Relaxed structures from a DFT study of interstitial H near the interface of amorphous Al2O3 on amorphous InGa3Zn2O8

They can include metastable forms and reference structures, such as a clean host or a free molecule. Learned potentials proposed many of the starting structures, and made any amorphous part.

A periodic cell (Al52Ga30HIn10O158Zn20, charge +1), relaxed in r2SCAN:
271
Lattice="11 0 0 0 11 0 0 0 25.3497" pbc="T T T"
Ga 8.355 3.895 0.238
O 7.867 9.373 0.226
O 0.282 9.906 0.297
In 2.505 3.903 0.447
Zn 7.562 0.323 0.709
Zn 3.61 0.675 0.701
O 5.589 7.194 0.679
Ga 9.585 9.088 0.934
Ga 5.537 5.236 0.956
Ga 3.442 7.343 1.01
O 8.949 5.462 1.14
O 5.797 3.196 1.214
O 3.682 5.469 1.165
O 1.52 7.728 1.204
In 10.986 6.189 1.259
O 8.977 2.819 1.624
O 3 2.291 1.681
Zn 10.918 2.867 1.714
O 3.303 10.087 1.725
O 0.367 0.989 1.781
Zn 1.449 9.708 1.909
O 8.985 10.553 2.136
O 6.266 0.34 2.175
O 0.797 4.458 2.322
O 9.865 7.79 2.33
Ga 6.037 2.083 2.616
O 6.014 5.513 2.787
Zn 8.299 6.398 2.751
O 3.944 7.814 2.783
O 7.256 7.997 3.079
Ga 10.289 0.369 3.167
Zn 8.677 3.672 3.284
Ga 5.629 7.281 3.344
Ga 3.865 9.851 3.447
Ga 2.824 2.001 3.457
In 7.291 10.008 3.463
O 0.381 9.825 3.603
O 7.275 2.431 3.946
O 4.649 2.53 3.86
Zn 4.779 4.562 3.881
O 0.958 6.711 3.862
Ga 10.717 8.062 3.958
O 2.875 0.332 4.125
Ga 1.275 4.808 4.072
O 10.014 1.852 4.283
O 8.723 5.242 4.296
Zn 2.801 7.128 4.316
O 5.428 9.765 4.404
O 1.756 2.939 4.577
O 3.119 5.203 4.667
O 8.667 10.67 4.925
O 2.961 8.9 5.039
Zn 1.613 10.333 5.119
Ga 8.322 1.514 5.211
O 5.178 7.215 5.166
Ga 5.502 2.439 5.551
O 5.914 4.249 5.599
O 10.062 7.994 5.64
Zn 10.713 2.911 5.848
O 0.535 4.698 5.819
Ga 4.628 8.844 5.972
O 6.67 1.144 6.129
In 7.822 4.993 6.2
Zn 4.82 5.829 6.385
O 8.765 2.869 6.492
In 2.455 3.849 6.512
Zn 10.77 6.322 6.597
O 4.054 2.412 6.722
In 9.133 9.559 6.683
O 0.596 10.289 6.7
O 4.545 10.436 7.004
O 7.102 9.146 7.214
O 0.964 2.456 7.426
Ga 6.327 10.797 7.384
O 9.204 5.741 7.48
O 1.366 7.034 7.484
O 6.334 5.98 7.626
Zn 1.536 0.601 7.724
O 3.666 5.059 7.73
O 4.239 8.032 7.772
Ga 0.888 8.734 7.764
O 8.852 0.245 8.064
Ga 4.443 1.895 8.434
O 10.138 8.83 8.441
In 8.031 2.211 8.452
O 6.122 1.145 8.702
Zn 2.936 6.691 8.663
Ga 3.876 9.758 8.678
In 6.2 7.793 8.755
O 3.136 0.722 8.889
Ga 5.461 4.8 8.921
O 2.054 9.468 8.941
O 7.139 3.98 9.104
Ga 0.378 2.727 9.192
Zn 8.791 5.137 9.243
O 9.66 3.222 9.505
O 5.497 9.669 9.646
O 0.248 0.865 9.699
O 4.511 3.264 9.657
O 1.638 3.926 9.81
Ga 9.581 10.935 9.771
O 4.886 6.277 9.917
O 7.821 7.222 9.933
Ga 9.534 7.86 9.865
Zn 1.898 0.025 10.339
O 10.183 6.225 10.317
O 8.2 1.006 10.545
Zn 6.29 0.233 10.559
O 2.307 6.888 10.695
Ga 3.096 3.3 10.814
O 9.76 9.443 10.934
In 0.831 5.386 11.173
O 3 9.83 11.332
O 2.443 1.733 11.547
In 9.136 2.637 11.593
Zn 7.712 6.291 11.694
Ga 4.273 6.406 11.669
Ga 2.196 8.336 11.913
O 5.29 1.069 12.024
O 0.004 3.528 12.017
O 3.488 4.656 12.027
O 8.201 4.483 12.129
O 5.956 6.88 12.374
Zn 3.665 0.185 12.533
O 10.264 1.055 12.702
Ga 1.049 1.5 12.785
Ga 9.795 9.024 12.753
O 8.412 7.809 12.922
O 0.586 8.281 12.924
O 3.451 7.504 13.022
O 0.759 5.593 13.3
Ga 6.151 1.918 13.359
O 1.946 0.027 13.521
O 8.006 2.12 13.549
Ga 6.644 8.213 13.478
O 6 3.715 13.685
Al 0.113 4.035 13.746
Zn 4.157 4.239 13.74
O 6.457 10.013 13.683
Al 7.831 4.129 13.82
O 1.191 2.696 14.139
Al 0.72 7.045 14.231
O 9.687 10.004 14.304
Ga 9.352 0.901 14.367
O 9.548 4.069 14.565
O 7.484 5.63 14.799
Al 3.73 7.541 14.832
O 4.187 5.743 15.032
O 5.489 1.384 15.074
O 5.772 7.65 15.109
O 3.368 9.326 15.133
O 10.31 7.296 15.224
Al 1.998 10.489 15.176
Al 6.406 10.833 15.2
O 2.069 6.855 15.303
O 3.32 3.461 15.504
Al 5.868 5.835 15.646
Al 8.764 6.53 15.721
O 8.005 0.301 15.79
Al 1.694 2.602 15.848
Al 9.953 9.011 15.793
O 10.158 1.794 15.931
Al 2.541 5.196 15.873
O 0.838 4.275 15.968
O 2.302 0.973 16.067
O 8.306 8.264 16.108
O 0.626 9.701 16.056
Al 4.842 2.716 16.186
Al 9.894 3.684 16.349
O 5.813 4.178 16.504
O 5.741 9.852 16.503
Al 6.638 8.256 16.776
Al 4.072 9.36 16.779
O 8.12 2.969 16.869
O 9.06 5.251 16.931
Al 8.674 1.352 17.008
O 4.106 7.65 17.036
O 6.751 6.409 17.181
Al 7.36 4.471 17.361
H 6.142 0.022 17.587
O 2.659 5.325 17.615
O 2.899 10.203 17.648
O 4.403 1.913 17.666
O 1.65 2.597 17.79
Al 1.131 9.64 17.815
Al 2.746 1.016 17.953
O 10.397 3.487 18.18
Al 2.924 6.997 18.17
O 1.47 7.971 18.241
Al 1.274 4.38 18.346
O 10.301 9.158 18.251
O 6.462 0.411 18.417
O 9.492 0.87 18.471
O 6.903 8.546 18.513
O 0.997 0.264 18.616
Al 0.053 1.861 18.607
O 0.198 5.762 18.606
Al 9.546 5.088 18.979
Al 7.327 6.847 18.97
Al 10.822 7.474 19.006
O 7.591 4.802 19.085
O 9.069 6.886 19.13
Al 5.185 1.522 19.272
Al 9.542 10.328 19.388
O 4.699 9.342 19.627
O 3.455 0.936 19.702
Al 6.426 9.923 19.66
O 3.531 6.793 19.793
O 6.059 2.887 20.132
O 1.962 4.267 20.081
O 6.032 6.441 20.121
O 0.566 1.937 20.301
O 8.08 10.212 20.286
Al 1.075 0.182 20.521
Al 6.223 4.686 20.532
Al 4.934 7.819 20.609
O 2.146 9.744 20.616
O 5.766 0.463 20.708
O 9.882 4.699 20.69
O 0.269 7.494 20.723
Al 3.82 10.451 20.716
Al 3.027 5.495 20.848
O 10.521 10.392 20.825
Al 1.413 3.062 21.284
O 4.455 4.584 21.385
O 6.372 8.756 21.36
Al 6.67 1.813 21.509
Al 0.14 5.823 21.574
Al 1.799 8.161 21.568
O 3.684 8.236 21.891
Al 7.749 9.637 21.931
O 8.347 2.356 21.975
O 7.273 4.874 22.03
O 1.904 6.263 21.963
Al 8.955 4.206 22.149
O 1.108 0.433 22.314
O 2.782 2.465 22.283
O 0.516 4.011 22.424
O 3.979 10.93 22.516
Al 10.726 10.211 22.633
Al 4.226 3.405 22.688
O 9.861 6.019 22.799
O 9.203 9.065 22.751
O 7.211 0.131 22.89
O 5.716 2.469 22.866
Al 2.575 0.847 23.089
O 0.909 8.849 23.065
O 5.096 6.414 23.345
Al 6.657 5.767 23.44
Al 8.559 1.424 23.496
Al 4.28 7.915 23.493
Al 5.464 10.833 23.524
Al 9.336 7.473 23.567
O 10.037 0.502 23.912
O 9.321 3.723 23.945
O 7.649 7.131 24.012
Al 0.084 3.982 24.096
O 5.503 9.14 24.066
O 4.11 3.509 24.446
O 2.967 8.029 24.65
O 2.159 0.568 24.738
Al 5.758 2.606 24.787
O 6.692 4.597 24.829
Al 1.134 8.4 24.805
O 5.174 0.871 24.914
O 7.581 1.94 24.893
O 0.97 5.187 25.009
O 10.345 7.708 25.006
O 0.567 2.614 25.109
Al 6.657 8.207 25.056
Al 0.451 0.767 25.264

A periodic cell (Al52Ga30HIn10O158Zn20, net moment 1 μB), relaxed in r2SCAN:
271
Lattice="11 0 0 0 11 0 0 0 25.3497" pbc="T T T"
Ga 8.341 3.91 0.231
O 7.869 9.388 0.21
O 0.278 9.908 0.282
In 2.48 3.899 0.455
Zn 7.589 0.35 0.722
Zn 3.606 0.669 0.7
O 5.563 7.182 0.668
Ga 9.578 9.094 0.936
Ga 5.515 5.228 0.965
Ga 3.423 7.34 1.017
O 8.94 5.47 1.128
O 5.774 3.195 1.204
O 3.659 5.464 1.159
O 1.501 7.726 1.204
In 10.976 6.184 1.258
O 8.959 2.819 1.599
O 2.985 2.28 1.674
Zn 10.899 2.856 1.718
O 3.294 10.072 1.709
O 0.352 0.98 1.778
Zn 1.435 9.72 1.913
O 8.981 10.564 2.12
O 6.26 0.346 2.157
O 0.801 4.447 2.296
O 9.852 7.795 2.323
Ga 6.02 2.086 2.612
Zn 8.286 6.403 2.747
O 5.998 5.513 2.786
O 3.929 7.806 2.785
O 7.233 8.01 3.023
Ga 10.271 0.367 3.186
Zn 8.687 3.66 3.283
Ga 5.619 7.283 3.349
Ga 3.85 9.84 3.438
Ga 2.813 2 3.456
In 7.28 10.016 3.458
O 0.372 9.822 3.602
O 0.943 6.704 3.831
O 7.269 2.442 3.922
O 4.636 2.528 3.857
Zn 4.771 4.564 3.897
Ga 10.706 8.058 3.955
O 2.858 0.322 4.104
Ga 1.267 4.8 4.061
O 9.996 1.892 4.254
O 8.714 5.25 4.277
Zn 2.779 7.127 4.324
O 5.419 9.757 4.386
O 1.745 2.943 4.567
O 3.104 5.211 4.661
O 8.692 10.69 4.885
O 2.96 8.897 5.037
Zn 1.611 10.329 5.127
Ga 8.304 1.528 5.199
O 5.191 7.214 5.169
Ga 5.476 2.437 5.56
O 5.899 4.246 5.599
O 10.047 7.993 5.635
O 0.518 4.708 5.804
Zn 10.693 2.92 5.854
Ga 4.634 8.846 5.972
O 6.65 1.127 6.091
In 7.816 5.003 6.188
Zn 4.816 5.834 6.394
O 8.739 2.884 6.477
In 2.434 3.864 6.526
Zn 10.761 6.327 6.6
O 4.027 2.411 6.723
In 9.125 9.569 6.668
O 0.593 10.293 6.707
O 4.544 10.442 6.996
O 7.09 9.144 7.184
O 0.941 2.466 7.419
Ga 6.331 10.803 7.382
O 9.193 5.75 7.481
O 1.342 7.047 7.496
O 6.335 5.981 7.63
Zn 1.54 0.623 7.71
O 3.657 5.074 7.735
O 4.237 8.035 7.764
Ga 0.876 8.749 7.788
O 8.82 0.257 8.038
Ga 4.433 1.899 8.435
In 8.022 2.229 8.45
O 10.122 8.885 8.472
O 6.119 1.156 8.692
Zn 2.931 6.708 8.662
Ga 3.873 9.766 8.671
In 6.202 7.801 8.753
O 3.129 0.72 8.889
Ga 5.463 4.808 8.931
O 2.058 9.455 8.965
O 7.137 3.992 9.144
Ga 0.365 2.727 9.195
Zn 8.792 5.132 9.242
O 9.645 3.219 9.502
O 5.495 9.675 9.635
O 0.237 0.866 9.704
O 4.513 3.27 9.656
Ga 9.581 10.909 9.732
O 1.641 3.935 9.782
O 4.886 6.288 9.925
Ga 9.525 7.882 9.886
O 7.81 7.261 9.962
Zn 1.884 0.024 10.342
O 10.155 6.232 10.32
Zn 6.296 0.227 10.554
O 8.205 0.976 10.552
O 2.29 6.913 10.677
Ga 3.094 3.324 10.803
O 9.778 9.454 10.964
In 0.834 5.41 11.117
O 3.001 9.854 11.354
O 2.446 1.758 11.546
In 9.117 2.591 11.6
Zn 7.754 6.285 11.702
Ga 4.317 6.401 11.685
O 10.987 3.524 11.942
Ga 2.208 8.343 11.902
O 5.315 1.046 12.044
O 3.49 4.673 12.025
O 8.228 4.47 12.151
O 5.998 6.907 12.369
Zn 3.651 0.233 12.525
O 10.272 1.132 12.84
Ga 1.058 1.581 12.804
Ga 9.815 9.064 12.779
O 3.464 7.494 13.012
O 8.462 7.801 12.973
O 0.625 8.331 12.967
O 0.683 5.626 13.251
Ga 6.167 1.891 13.386
O 1.937 0.093 13.531
Ga 6.684 8.24 13.47
O 8.013 2.148 13.645
Al 0.045 4.06 13.635
O 5.967 3.702 13.666
Zn 4.083 4.159 13.746
Al 7.818 4.082 13.819
O 6.565 10.031 13.757
O 1.266 2.876 14.084
Al 0.756 7.045 14.216
O 9.689 10.024 14.35
Ga 9.436 0.968 14.562
O 9.565 4.09 14.605
O 7.498 5.588 14.793
Al 3.743 7.513 14.816
O 4.196 5.714 15.028
O 5.515 1.362 15.102
O 5.791 7.608 15.069
O 3.352 9.307 15.122
O 10.352 7.272 15.228
Al 1.995 10.492 15.157
O 2.091 6.81 15.294
Al 6.49 10.851 15.283
O 3.292 3.437 15.51
Al 5.875 5.772 15.591
Al 8.822 6.458 15.653
Al 1.47 2.531 15.847
Al 9.964 8.979 15.768
O 8.09 0.367 15.895
O 10.55 1.921 15.9
Al 2.567 5.144 15.897
O 2.295 0.971 16.06
O 0.637 9.677 16.073
Al 4.8 2.688 16.151
O 0.877 4.299 16.178
O 8.339 8.172 16.157
Al 9.885 3.587 16.387
O 5.846 4.106 16.459
O 5.781 9.811 16.492
Al 6.595 8.2 16.709
Al 4.108 9.395 16.738
O 9.034 5.212 16.94
O 8.167 2.878 16.963
O 4.176 7.682 17.034
O 6.669 6.349 17.166
Al 7.358 4.414 17.34
Al 8.053 1.203 17.469
O 2.718 5.34 17.645
O 4.392 1.946 17.661
O 2.95 10.227 17.651
O 1.622 2.549 17.83
Al 1.204 9.649 17.795
Al 2.76 1.05 17.938
O 10.382 3.488 18.234
Al 1.24 4.38 18.222
Al 3.043 6.994 18.174
O 1.593 7.987 18.226
O 6.626 0.601 18.323
O 10.338 9.061 18.31
H 8.968 7.743 18.437
O 9.454 0.815 18.487
O 0.143 5.805 18.531
O 6.876 8.495 18.458
O 0.967 0.214 18.627
Al 0.014 1.821 18.567
Al 9.54 5.046 18.912
Al 7.136 6.751 18.913
Al 0.065 7.481 19.012
O 7.587 4.841 19.062
O 8.946 6.999 19.071
Al 5.232 1.554 19.21
Al 6.453 10.046 19.396
Al 9.569 10.286 19.411
O 3.486 0.952 19.681
O 4.79 9.35 19.671
O 3.517 6.836 19.84
O 6.068 2.908 20.126
O 1.879 4.313 20.051
O 5.955 6.404 20.137
O 8.048 10.055 20.216
O 0.532 1.909 20.285
Al 1.065 0.168 20.527
O 5.803 0.457 20.614
Al 6.163 4.671 20.591
O 2.174 9.751 20.612
O 9.82 4.82 20.652
O 0.3 7.49 20.726
Al 4.966 7.848 20.702
Al 3.857 10.487 20.693
Al 2.989 5.497 20.833
O 10.508 10.373 20.851
Al 1.365 3.071 21.236
O 4.406 4.566 21.371
Al 6.659 1.797 21.502
Al 0.134 5.826 21.592
Al 1.833 8.172 21.604
O 6.353 8.588 21.598
O 3.671 8.256 21.937
Al 7.699 9.588 21.904
O 8.338 2.371 21.953
O 7.253 4.891 22.04
O 1.894 6.25 21.989
Al 8.949 4.243 22.142
O 1.102 0.413 22.315
O 2.725 2.484 22.265
O 0.421 3.999 22.378
O 4 10.972 22.488
Al 4.184 3.398 22.685
O 9.176 9.066 22.745
Al 10.705 10.203 22.654
O 7.184 0.142 22.826
O 5.689 2.48 22.835
O 9.84 6.039 22.796
Al 2.567 0.855 23.076
O 0.896 8.842 23.067
O 5.059 6.388 23.346
Al 8.548 1.432 23.475
Al 6.636 5.781 23.458
Al 4.288 7.911 23.527
Al 5.458 10.824 23.535
Al 9.304 7.484 23.582
O 10.018 0.503 23.9
O 9.297 3.735 23.934
Al 0.063 3.968 24.083
O 7.632 7.123 24.057
O 5.463 9.158 24.142
O 4.079 3.497 24.437
O 2.156 0.572 24.726
O 2.949 8.016 24.653
Al 5.741 2.613 24.775
O 6.67 4.588 24.824
Al 1.123 8.395 24.811
O 5.154 0.886 24.897
O 7.561 1.935 24.865
O 0.949 5.178 24.983
O 10.335 7.712 25.003
O 0.547 2.604 25.092
Al 6.648 8.219 25.091
Al 0.449 0.764 25.264

A periodic cell (Al52Ga30HIn10O158Zn20, net moment 1 μB), relaxed in r2SCAN:
271
Lattice="11 0 0 0 11 0 0 0 25.3497" pbc="T T T"
Ga 8.355 3.903 0.232
O 7.871 9.377 0.209
O 0.285 9.906 0.283
In 2.499 3.903 0.451
O 5.577 7.189 0.643
Zn 7.583 0.335 0.714
Zn 3.612 0.672 0.706
Ga 9.587 9.09 0.928
Ga 5.532 5.235 0.955
Ga 3.443 7.347 1.006
O 8.951 5.472 1.117
O 5.791 3.201 1.206
O 3.678 5.471 1.153
O 1.522 7.731 1.196
In 10.993 6.189 1.266
O 8.981 2.824 1.606
O 3.001 2.288 1.676
Zn 10.92 2.857 1.721
O 3.306 10.071 1.708
O 0.364 0.978 1.781
Zn 1.445 9.72 1.908
O 8.988 10.56 2.116
O 6.267 0.345 2.161
O 0.812 4.448 2.304
O 9.864 7.795 2.32
Ga 6.037 2.088 2.611
Zn 8.296 6.399 2.737
O 6.013 5.519 2.777
O 3.95 7.808 2.777
O 7.25 8.006 3.032
Ga 10.279 0.365 3.182
Zn 8.703 3.66 3.286
Ga 5.634 7.285 3.353
Ga 3.865 9.841 3.435
Ga 2.827 2.001 3.456
In 7.292 10.014 3.456
O 0.383 9.822 3.6
O 0.955 6.706 3.826
O 7.283 2.44 3.923
O 4.65 2.529 3.855
Zn 4.785 4.565 3.886
Ga 10.716 8.059 3.952
O 2.874 0.323 4.104
Ga 1.28 4.802 4.062
O 10.008 1.885 4.258
O 8.726 5.251 4.275
Zn 2.794 7.126 4.31
O 5.432 9.752 4.387
O 1.758 2.941 4.57
O 3.118 5.21 4.655
O 8.701 10.685 4.888
O 2.971 8.894 5.029
Zn 1.623 10.328 5.12
Ga 8.317 1.524 5.199
O 5.2 7.21 5.169
Ga 5.488 2.437 5.557
O 5.912 4.245 5.592
O 10.059 7.99 5.632
O 0.529 4.707 5.803
Zn 10.704 2.919 5.852
Ga 4.641 8.842 5.969
O 6.661 1.126 6.09
In 7.828 5.001 6.184
Zn 4.828 5.825 6.391
O 8.75 2.88 6.479
In 2.447 3.86 6.52
Zn 10.773 6.327 6.599
O 4.039 2.407 6.72
In 9.136 9.565 6.67
O 0.609 10.287 6.704
O 4.55 10.437 6.995
O 7.099 9.142 7.186
O 0.954 2.467 7.418
Ga 6.337 10.8 7.376
O 9.206 5.745 7.478
O 1.364 7.037 7.488
O 6.346 5.97 7.628
Zn 1.544 0.621 7.706
O 3.671 5.063 7.734
O 4.248 8.03 7.76
Ga 0.892 8.74 7.779
O 8.835 0.249 8.045
Ga 4.437 1.894 8.434
In 8.028 2.225 8.448
O 10.137 8.85 8.45
O 6.122 1.151 8.687
Zn 2.945 6.699 8.657
In 6.211 7.794 8.747
Ga 3.882 9.758 8.67
O 3.132 0.714 8.889
Ga 5.471 4.799 8.932
O 2.069 9.439 8.965
Ga 0.378 2.726 9.192
O 7.145 3.985 9.157
Zn 8.794 5.141 9.24
O 9.659 3.227 9.499
O 5.5 9.667 9.64
O 0.245 0.863 9.695
O 4.515 3.261 9.661
O 1.647 3.927 9.802
Ga 9.579 10.923 9.75
O 4.893 6.285 9.917
O 7.824 7.227 9.942
Ga 9.539 7.864 9.87
Zn 1.885 0.011 10.334
O 10.186 6.226 10.322
O 8.198 0.995 10.542
Zn 6.293 0.231 10.552
O 2.327 6.899 10.706
Ga 3.1 3.303 10.815
O 9.767 9.441 10.945
In 0.848 5.396 11.152
O 2.994 9.845 11.355
O 2.445 1.744 11.567
In 9.118 2.631 11.574
Zn 7.715 6.284 11.692
Ga 4.27 6.416 11.663
Ga 2.197 8.345 11.924
O 5.296 1.071 12.028
O 0.004 3.515 11.982
O 3.485 4.665 12.029
O 8.219 4.485 12.156
O 5.957 6.874 12.384
Zn 3.654 0.214 12.532
O 10.26 1.078 12.724
Ga 1.045 1.524 12.798
Ga 9.796 9.019 12.755
O 8.416 7.797 12.944
O 0.593 8.284 12.947
O 3.454 7.507 13.032
O 0.741 5.588 13.298
Ga 6.149 1.92 13.364
O 1.935 0.053 13.54
Ga 6.647 8.209 13.479
O 8.002 2.128 13.576
O 5.997 3.716 13.703
Al 0.071 4.032 13.682
Zn 4.157 4.244 13.736
O 6.466 10.008 13.695
Al 7.832 4.118 13.837
O 1.159 2.735 14.164
Al 0.721 7.035 14.235
O 9.685 10.003 14.307
Ga 9.352 0.902 14.377
O 9.561 4.078 14.585
O 7.486 5.619 14.818
Al 3.728 7.538 14.834
O 4.19 5.74 15.042
O 5.49 1.383 15.085
O 5.774 7.646 15.117
O 3.356 9.322 15.141
O 10.316 7.289 15.236
Al 1.989 10.491 15.182
Al 6.411 10.835 15.206
O 2.069 6.84 15.308
O 3.315 3.458 15.514
Al 5.869 5.83 15.653
Al 8.768 6.524 15.727
O 8.008 0.296 15.805
Al 9.95 9.006 15.787
O 10.162 1.795 15.949
Al 1.684 2.603 15.867
Al 2.558 5.191 15.892
O 2.294 0.974 16.078
O 0.858 4.272 16.097
O 8.308 8.257 16.118
O 0.619 9.701 16.069
Al 4.839 2.712 16.192
Al 9.903 3.682 16.364
O 5.808 4.174 16.518
O 5.739 9.852 16.505
Al 6.634 8.253 16.777
Al 4.069 9.363 16.781
O 8.118 2.966 16.872
O 9.059 5.247 16.944
Al 8.678 1.352 17.017
O 4.111 7.656 17.045
O 6.747 6.406 17.191
Al 7.359 4.466 17.366
H 6.141 0.017 17.589
O 2.688 5.331 17.633
O 4.399 1.908 17.672
O 2.896 10.201 17.656
O 1.649 2.576 17.818
Al 1.127 9.635 17.825
Al 2.742 1.012 17.964
O 10.384 3.477 18.199
Al 2.933 7.002 18.18
O 1.473 7.966 18.246
Al 1.26 4.383 18.293
O 10.303 9.15 18.27
O 6.458 0.405 18.421
O 9.489 0.866 18.482
O 6.903 8.545 18.515
O 0.99 0.254 18.63
Al 0.052 1.858 18.623
O 0.19 5.763 18.595
Al 9.544 5.084 18.982
Al 7.324 6.845 18.973
Al 10.819 7.468 19.01
O 7.588 4.795 19.091
O 9.065 6.881 19.141
Al 5.182 1.514 19.277
Al 9.542 10.324 19.397
O 4.7 9.335 19.632
O 3.454 0.925 19.711
Al 6.425 9.919 19.664
O 3.531 6.801 19.805
O 6.058 2.88 20.131
O 1.945 4.273 20.065
O 6.03 6.438 20.122
O 0.558 1.928 20.317
O 8.078 10.208 20.289
Al 1.07 0.176 20.531
Al 6.22 4.68 20.529
Al 4.936 7.815 20.621
O 2.137 9.735 20.613
O 5.769 0.458 20.71
O 9.883 4.696 20.692
O 0.27 7.484 20.726
Al 3.812 10.435 20.724
Al 3.019 5.487 20.835
O 10.515 10.39 20.838
Al 1.412 3.069 21.273
O 4.447 4.574 21.369
O 6.374 8.752 21.364
Al 6.67 1.808 21.509
Al 0.144 5.814 21.578
Al 1.798 8.155 21.57
O 3.682 8.257 21.893
Al 7.749 9.639 21.936
O 8.346 2.356 21.967
O 7.271 4.872 22.025
O 1.911 6.26 21.963
Al 8.951 4.205 22.146
O 1.112 0.42 22.322
O 2.778 2.465 22.274
O 0.524 4.015 22.423
O 3.978 10.934 22.515
Al 10.724 10.207 22.642
Al 4.221 3.404 22.681
O 9.859 6.014 22.799
O 9.201 9.063 22.754
O 7.21 0.136 22.886
O 5.713 2.471 22.859
Al 2.575 0.851 23.092
O 0.905 8.841 23.063
O 5.096 6.421 23.297
Al 6.653 5.77 23.432
Al 8.563 1.438 23.496
Al 4.283 7.918 23.491
Al 5.464 10.839 23.523
Al 9.336 7.469 23.568
O 10.034 0.505 23.909
O 9.321 3.709 23.934
O 7.645 7.132 24.004
Al 0.084 3.98 24.095
O 5.505 9.145 24.06
O 4.104 3.514 24.437
O 2.967 8.026 24.641
O 2.161 0.573 24.739
Al 5.754 2.61 24.782
O 6.688 4.6 24.818
Al 1.135 8.397 24.804
O 5.165 0.879 24.905
O 7.574 1.945 24.886
O 0.965 5.189 25.003
O 10.347 7.707 25.002
O 0.566 2.612 25.105
Al 6.661 8.212 25.053
Al 0.453 0.766 25.267
